Relaxed structures: W(110) on ZrSiO4(100) (zircon structure)

The metal film is strained to fit the substrate, and the learned potential PET-MAD placed it. DFT then relaxed the substrate's upper half and the film's two nearest planes, with the rest of the film rigid.

The substrate's slab alone (48 O, 12 Si and 12 Zr atoms), relaxed in r2SCAN+rVV10:
72
Lattice="5.9825 0 0 0 13.2147 0 0 0 28.8044" pbc="T T F"
O 2.499 1.651 5.501
O 3.483 4.954 5.5
O 2.499 8.258 5.501
O 3.483 11.562 5.5
O 4.843 0.46 6.547
O 4.842 2.841 6.546
O 1.14 3.763 6.546
O 1.141 6.144 6.547
O 4.843 7.068 6.547
O 4.842 9.449 6.546
O 1.14 10.371 6.546
O 1.141 12.751 6.547
Si 3.704 1.65 6.563
Si 2.279 4.953 6.563
Si 3.704 8.258 6.563
Si 2.279 11.561 6.563
Zr 0.819 1.65 6.723
Zr 5.163 4.954 6.722
Zr 0.819 8.258 6.723
Zr 5.163 11.561 6.722
O 2.723 1.651 7.91
O 3.261 4.954 7.909
O 2.723 8.258 7.91
O 3.261 11.562 7.909
O 0.336 1.653 8.768
O 5.646 4.955 8.768
O 0.336 8.26 8.768
O 5.646 11.562 8.768
O 4.164 0.434 9.986
Zr 2.243 1.652 9.986
Si 5.235 1.652 9.986
O 4.164 2.87 9.986
O 1.819 3.737 9.986
Si 0.748 4.956 9.986
Zr 3.739 4.956 9.986
O 1.819 6.174 9.986
O 4.164 7.041 9.986
Zr 2.243 8.259 9.986
Si 5.235 8.259 9.986
O 4.164 9.478 9.986
O 1.819 10.345 9.986
Si 0.748 11.563 9.986
Zr 3.739 11.563 9.986
O 1.819 12.781 9.986
O 0.337 1.652 11.204
O 5.645 4.956 11.204
O 0.337 8.259 11.204
O 5.645 11.563 11.204
O 2.724 1.651 12.06
O 3.259 4.956 12.06
O 2.724 8.259 12.06
O 3.259 11.564 12.06
Zr 0.819 1.65 13.249
Zr 5.164 4.953 13.25
Zr 0.819 8.257 13.249
Zr 5.164 11.56 13.25
O 4.842 0.46 13.425
Si 3.704 1.65 13.406
O 4.843 2.841 13.423
O 1.139 3.764 13.422
Si 2.279 4.953 13.407
O 1.141 6.144 13.424
O 4.842 7.067 13.425
Si 3.704 8.258 13.406
O 4.843 9.448 13.423
O 1.139 10.371 13.422
Si 2.279 11.56 13.407
O 1.141 12.751 13.424
O 2.499 1.649 14.469
O 3.484 4.951 14.47
O 2.499 8.257 14.469
O 3.484 11.558 14.47

The strained film alone (48 W atoms), relaxed in r2SCAN+rVV10:
48
Lattice="5.9825 0 0 0 13.2147 0 0 0 28.8044" pbc="T T F"
W 0.255 1.344 16.565
W 3.246 1.344 16.565
W 1.751 3.546 16.565
W 4.742 3.546 16.565
W 0.255 5.749 16.565
W 3.246 5.749 16.565
W 1.751 7.951 16.565
W 4.742 7.951 16.565
W 0.255 10.154 16.565
W 3.246 10.154 16.565
W 1.751 12.356 16.565
W 4.742 12.356 16.565
W 1.756 1.344 18.795
W 4.747 1.344 18.795
W 0.26 3.546 18.795
W 3.252 3.546 18.795
W 1.756 5.749 18.795
W 4.747 5.749 18.795
W 0.26 7.951 18.795
W 3.252 7.951 18.795
W 1.756 10.154 18.795
W 4.747 10.154 18.795
W 0.26 12.356 18.795
W 3.252 12.356 18.795
W 0.261 1.344 21.095
W 3.252 1.344 21.095
W 1.757 3.547 21.095
W 4.748 3.547 21.095
W 0.261 5.749 21.095
W 3.252 5.749 21.095
W 1.757 7.952 21.095
W 4.748 7.952 21.095
W 0.261 10.154 21.095
W 3.252 10.154 21.095
W 1.757 12.357 21.095
W 4.748 12.357 21.095
W 1.757 1.344 23.33
W 4.748 1.344 23.33
W 0.261 3.547 23.33
W 3.252 3.547 23.33
W 1.757 5.749 23.33
W 4.748 5.749 23.33
W 0.261 7.952 23.33
W 3.252 7.952 23.33
W 1.757 10.154 23.33
W 4.748 10.154 23.33
W 0.261 12.357 23.33
W 3.252 12.357 23.33
